Relaxed structures from a DFT study of pyridine adsorbed on fluorinated bixbyite Y2O3(111), with 3.1 bridging F per nm²

They can include metastable forms and reference structures, such as a clean host or a free molecule. Learned potentials proposed many of the starting structures, and made any amorphous part.

A slab (C5F12H5NO66Y48), relaxed in r2SCAN+rVV10 with the first 43 atoms held:
137
Lattice="14.9658 0 0 -7.4829 12.9608 0 0 0 30" pbc="T T F"
F 4.047 0.017 5.001
F 12.923 3.493 5
F 5.474 9.456 5.006
F 0.049 6.609 5.212
F -1.782 9.61 5.212
F 1.732 9.696 5.212
O 3.622 6.319 5.573
O -3.82 6.661 5.574
O 0.197 12.935 5.573
O 10.936 0.109 5.799
O 9.258 3.16 5.781
O 2.113 3.43 5.799
O 5.593 3.358 5.781
O 7.597 6.435 5.781
O 9.4 9.412 5.8
Y -1.974 5.538 6.064
Y 3.67 8.479 6.064
Y -1.698 11.896 6.064
Y 3.773 2.04 6.223
Y 7.346 2.067 6.154
Y 11.31 2.242 6.223
Y 9.499 5.325 6.154
Y 5.602 5.561 6.154
Y 7.366 8.671 6.223
Y 0 8.637 6.348
Y 1.764 5.469 6.401
Y -3.626 8.694 6.401
Y 1.86 11.75 6.401
Y 0.272 2.369 6.498
Y -5.563 11.536 6.499
Y 5.291 12.004 6.497
O 1.866 0.789 6.745
O 13.347 1.215 6.743
O 7.237 10.947 6.746
O 5.519 0.789 7.097
O 11.52 4.381 7.097
O -0.263 4.499 7.071
O 5.409 7.783 7.095
O 3.713 10.479 7.072
O -3.451 10.934 7.072
O -1.658 7.551 7.281
O 1.77 7.746 7.28
O -0.112 10.617 7.281
O 7.579 2.323 8.294
O 5.697 5.234 8.296
O 9.159 5.402 8.293
O 11.047 1.949 8.457
O 3.649 2.417 8.459
O 7.747 8.587 8.457
O 2.032 5.143 8.615
O -4.046 8.627 8.617
O 2.01 12.148 8.615
O 0.25 2.144 8.723
O -5.745 11.664 8.726
O 5.498 12.102 8.723
Y 2.118 0.926 9.1
Y 13.1 1.364 9.099
Y 7.234 10.658 9.101
Y 5.634 1.333 9.185
Y 10.991 4.212 9.183
Y 5.813 7.412 9.186
Y 0.003 4.322 9.306
Y 7.48 4.319 9.345
Y -3.726 10.788 9.323
Y 3.732 10.802 9.304
Y 9.151 1.232 9.439
Y 3.972 4.417 9.445
Y 9.317 7.308 9.437
Y 1.867 7.261 9.501
Y -2.13 7.715 9.506
Y 0.245 10.948 9.509
O -0.258 6.494 9.87
O 1.984 9.483 9.872
O -1.721 9.93 9.891
O 4.029 0.006 10.002
O 12.943 3.485 10.002
O 5.473 9.465 10.003
O 7.22 0.074 10.154
O 11.289 6.212 10.151
O 3.925 6.677 10.168
O 5.789 3.221 10.37
O 9.278 3.405 10.366
O 7.369 6.332 10.367
O 13.195 0.883 11.334
O 1.649 1.089 11.333
O 7.603 10.98 11.336
O 9.577 0.868 11.523
O 3.44 4.239 11.527
O 9.42 7.857 11.52
O 3.732 11.114 11.548
O 0.275 4.173 11.553
O -4.001 10.63 11.572
O 1.619 7.391 11.843
O -1.917 7.833 11.803
O 0.28 10.697 11.821
Y -0.305 6.294 12.094
Y 2.177 9.559 12.09
Y -1.754 3.169 12.207
Y 5.613 9.854 12.207
Y -1.866 10.057 12.179
Y -3.857 12.887 12.208
Y -7.481 12.957 12.262
Y 3.653 6.371 12.4
Y 11.159 6.591 12.369
Y 0.13 12.958 12.381
Y 9.371 3.075 12.514
Y 5.457 3.309 12.519
Y 7.61 6.577 12.516
Y 11.306 0.165 12.551
Y 1.974 3.083 12.555
Y 9.175 9.702 12.559
O -2.123 5.211 12.827
O 4.02 8.521 12.823
O -1.899 12.206 12.796
O 7.372 2.214 12.877
O 9.361 5.279 12.875
O 5.697 5.477 12.886
O 3.811 1.958 13.062
O 11.365 2.322 13.064
O 7.27 8.678 13.066
F -0.052 2.035 13.408
F 5.743 11.896 13.406
F -5.7 11.986 13.409
F 2.144 5.092 13.703
F -4.111 8.533 13.669
F 1.995 12.242 13.68
N -0.747 9.168 14.42
H 0.756 10.591 14.492
H -2.137 7.664 14.574
C 0.502 9.559 14.72
C -1.101 7.921 14.757
C -0.212 6.995 15.294
C 1.453 8.707 15.27
H -0.552 5.99 15.511
C 1.1 7.388 15.529
H 2.454 9.071 15.47
H 1.825 6.679 15.907

A slab (C5F12H5NO66Y48), relaxed in r2SCAN+rVV10 with the first 43 atoms held:
137
Lattice="14.9658 0 0 -7.4829 12.9608 0 0 0 30" pbc="T T F"
F 4.047 0.017 5.001
F 12.923 3.493 5
F 5.474 9.456 5.006
F 0.049 6.609 5.212
F -1.782 9.61 5.212
F 1.732 9.696 5.212
O 3.622 6.319 5.573
O -3.82 6.661 5.574
O 0.197 12.935 5.573
O 10.936 0.109 5.799
O 9.258 3.16 5.781
O 2.113 3.43 5.799
O 5.593 3.358 5.781
O 7.597 6.435 5.781
O 9.4 9.412 5.8
Y -1.974 5.538 6.064
Y 3.67 8.479 6.064
Y -1.698 11.896 6.064
Y 3.773 2.04 6.223
Y 7.346 2.067 6.154
Y 11.31 2.242 6.223
Y 9.499 5.325 6.154
Y 5.602 5.561 6.154
Y 7.366 8.671 6.223
Y 0 8.637 6.348
Y 1.764 5.469 6.401
Y -3.626 8.694 6.401
Y 1.86 11.75 6.401
Y 0.272 2.369 6.498
Y -5.563 11.536 6.499
Y 5.291 12.004 6.497
O 1.866 0.789 6.745
O 13.347 1.215 6.743
O 7.237 10.947 6.746
O 5.519 0.789 7.097
O 11.52 4.381 7.097
O -0.263 4.499 7.071
O 5.409 7.783 7.095
O 3.713 10.479 7.072
O -3.451 10.934 7.072
O -1.658 7.551 7.281
O 1.77 7.746 7.28
O -0.112 10.617 7.281
O 7.582 2.314 8.297
O 5.705 5.228 8.293
O 9.162 5.399 8.294
O 11.046 1.947 8.459
O 3.653 2.412 8.457
O 7.751 8.588 8.457
O 2.032 5.139 8.616
O -4.045 8.624 8.615
O 2.009 12.145 8.616
O 0.252 2.148 8.726
O -5.749 11.667 8.724
O 5.497 12.101 8.723
Y 2.116 0.932 9.101
Y 13.102 1.366 9.099
Y 7.231 10.659 9.1
Y 5.638 1.325 9.187
Y 10.992 4.209 9.185
Y 5.82 7.409 9.182
Y 0.001 4.335 9.322
Y 7.483 4.315 9.345
Y -3.74 10.788 9.305
Y 3.735 10.799 9.306
Y 9.152 1.228 9.445
Y 3.976 4.411 9.437
Y 9.321 7.305 9.439
Y 1.864 7.255 9.505
Y -2.124 7.695 9.509
Y 0.259 10.943 9.502
O -0.259 6.501 9.89
O 1.985 9.486 9.87
O -1.724 9.934 9.872
O 4.03 0.003 10.003
O 12.944 3.482 10.001
O 5.474 9.462 10.003
O 7.218 0.056 10.168
O 11.289 6.211 10.154
O 3.939 6.667 10.15
O 5.796 3.213 10.367
O 9.279 3.399 10.37
O 7.375 6.329 10.366
O 13.195 0.879 11.332
O 1.653 1.09 11.336
O 7.601 10.981 11.335
O 9.572 0.856 11.527
O 3.449 4.226 11.519
O 9.423 7.856 11.523
O -4.011 10.632 11.548
O 0.275 4.176 11.571
O 3.728 11.108 11.553
O 1.655 7.38 11.803
O -1.924 7.85 11.82
O 0.27 10.663 11.844
Y 2.181 9.545 12.095
Y -1.887 10.062 12.09
Y -1.752 3.172 12.207
Y -0.298 6.312 12.178
Y 5.612 9.854 12.207
Y -3.86 12.89 12.207
Y 0 -0.001 12.262
Y 3.676 6.364 12.369
Y -3.806 6.591 12.381
Y 0.136 12.935 12.401
Y 9.369 3.067 12.519
Y 5.463 3.298 12.516
Y 7.615 6.574 12.514
Y 11.306 0.163 12.555
Y 1.973 3.091 12.558
Y 9.167 9.705 12.552
O -2.141 5.208 12.795
O 4.029 8.513 12.827
O -1.909 12.177 12.824
O 7.371 2.191 12.886
O 9.36 5.274 12.877
O 5.711 5.463 12.875
O 3.813 1.953 13.066
O 11.362 2.317 13.062
O 7.27 8.678 13.065
F -0.05 2.027 13.408
F 5.744 11.894 13.408
F -5.694 11.982 13.406
F 2.147 5.129 13.67
F -4.118 8.564 13.68
F 1.998 12.268 13.703
N -0.086 7.726 14.419
H -2.065 8.331 14.491
H 1.907 7.257 14.576
C -1.042 8.619 14.72
C 1.173 8.032 14.759
C 1.539 9.26 15.299
C -0.771 9.865 15.273
H 2.582 9.459 15.516
C 0.551 10.208 15.534
H -1.581 10.556 15.473
H 0.809 11.188 15.914

A slab (C5F12H5NO66Y48), relaxed in r2SCAN+rVV10 with the first 43 atoms held:
137
Lattice="14.9658 0 0 -7.4829 12.9608 0 0 0 30" pbc="T T F"
F 4.047 0.017 5.001
F 12.923 3.493 5
F 5.474 9.456 5.006
F 0.049 6.609 5.212
F -1.782 9.61 5.212
F 1.732 9.696 5.212
O 3.622 6.319 5.573
O -3.82 6.661 5.574
O 0.197 12.935 5.573
O 10.936 0.109 5.799
O 9.258 3.16 5.781
O 2.113 3.43 5.799
O 5.593 3.358 5.781
O 7.597 6.435 5.781
O 9.4 9.412 5.8
Y -1.974 5.538 6.064
Y 3.67 8.479 6.064
Y -1.698 11.896 6.064
Y 3.773 2.04 6.223
Y 7.346 2.067 6.154
Y 11.31 2.242 6.223
Y 9.499 5.325 6.154
Y 5.602 5.561 6.154
Y 7.366 8.671 6.223
Y 0 8.637 6.348
Y 1.764 5.469 6.401
Y -3.626 8.694 6.401
Y 1.86 11.75 6.401
Y 0.272 2.369 6.498
Y -5.563 11.536 6.499
Y 5.291 12.004 6.497
O 1.866 0.789 6.745
O 13.347 1.215 6.743
O 7.237 10.947 6.746
O 5.519 0.789 7.097
O 11.52 4.381 7.097
O -0.263 4.499 7.071
O 5.409 7.783 7.095
O 3.713 10.479 7.072
O -3.451 10.934 7.072
O -1.658 7.551 7.281
O 1.77 7.746 7.28
O -0.112 10.617 7.281
O 7.579 2.323 8.294
O 5.698 5.234 8.296
O 9.16 5.402 8.293
O 11.047 1.95 8.457
O 3.649 2.418 8.459
O 7.747 8.588 8.457
O 2.033 5.144 8.615
O -4.046 8.627 8.617
O 2.01 12.148 8.615
O 0.251 2.144 8.723
O -5.745 11.664 8.726
O 5.498 12.102 8.723
Y 2.118 0.926 9.1
Y 13.1 1.364 9.099
Y 7.234 10.659 9.101
Y 5.634 1.334 9.185
Y 10.991 4.212 9.183
Y 5.813 7.412 9.186
Y 0.004 4.322 9.305
Y 7.48 4.319 9.344
Y -3.725 10.788 9.323
Y 3.732 10.803 9.305
Y 9.151 1.233 9.438
Y 3.973 4.417 9.445
Y 9.318 7.308 9.438
Y 1.868 7.262 9.501
Y -2.129 7.715 9.506
Y 0.245 10.948 9.509
O -0.256 6.494 9.869
O 1.985 9.483 9.872
O -1.722 9.93 9.891
O 4.03 0.006 10.002
O 12.944 3.486 10.002
O 5.473 9.465 10.003
O 7.22 0.075 10.154
O 11.29 6.212 10.152
O 3.925 6.678 10.167
O 5.789 3.222 10.369
O 9.278 3.406 10.365
O 7.369 6.332 10.367
O 13.196 0.884 11.334
O 1.65 1.09 11.333
O 7.604 10.981 11.336
O 9.578 0.869 11.521
O 3.441 4.239 11.527
O 9.421 7.857 11.521
O 3.732 11.115 11.549
O 0.276 4.173 11.552
O -4.001 10.632 11.571
O 1.62 7.392 11.843
O -1.914 7.833 11.803
O 0.28 10.698 11.821
Y -0.303 6.295 12.093
Y 2.177 9.56 12.091
Y -1.752 3.17 12.207
Y 5.614 9.855 12.207
Y -1.868 10.056 12.18
Y -3.856 12.888 12.208
Y -7.48 12.957 12.262
Y 3.654 6.372 12.4
Y -3.805 6.592 12.37
Y 0.13 12.959 12.379
Y 9.371 3.076 12.514
Y 5.457 3.31 12.518
Y 7.611 6.578 12.516
Y 11.307 0.167 12.55
Y 1.975 3.084 12.555
Y 9.177 9.703 12.56
O -2.12 5.212 12.828
O 4.021 8.522 12.823
O -1.899 12.206 12.798
O 7.373 2.215 12.876
O 9.362 5.28 12.875
O 5.698 5.478 12.887
O 3.812 1.959 13.062
O 11.366 2.323 13.063
O 7.271 8.679 13.067
F -0.051 2.036 13.408
F 5.743 11.898 13.406
F -5.699 11.986 13.409
F 2.144 5.093 13.703
F -4.103 8.537 13.665
F 1.996 12.251 13.683
N -0.75 9.178 14.423
H 0.694 10.662 14.503
H -2.072 7.612 14.568
C 0.481 9.62 14.724
C -1.049 7.914 14.753
C -0.12 7.024 15.28
C 1.47 8.806 15.265
H -0.414 6.003 15.492
C 1.175 7.471 15.513
H 2.455 9.212 15.466
H 1.931 6.79 15.884
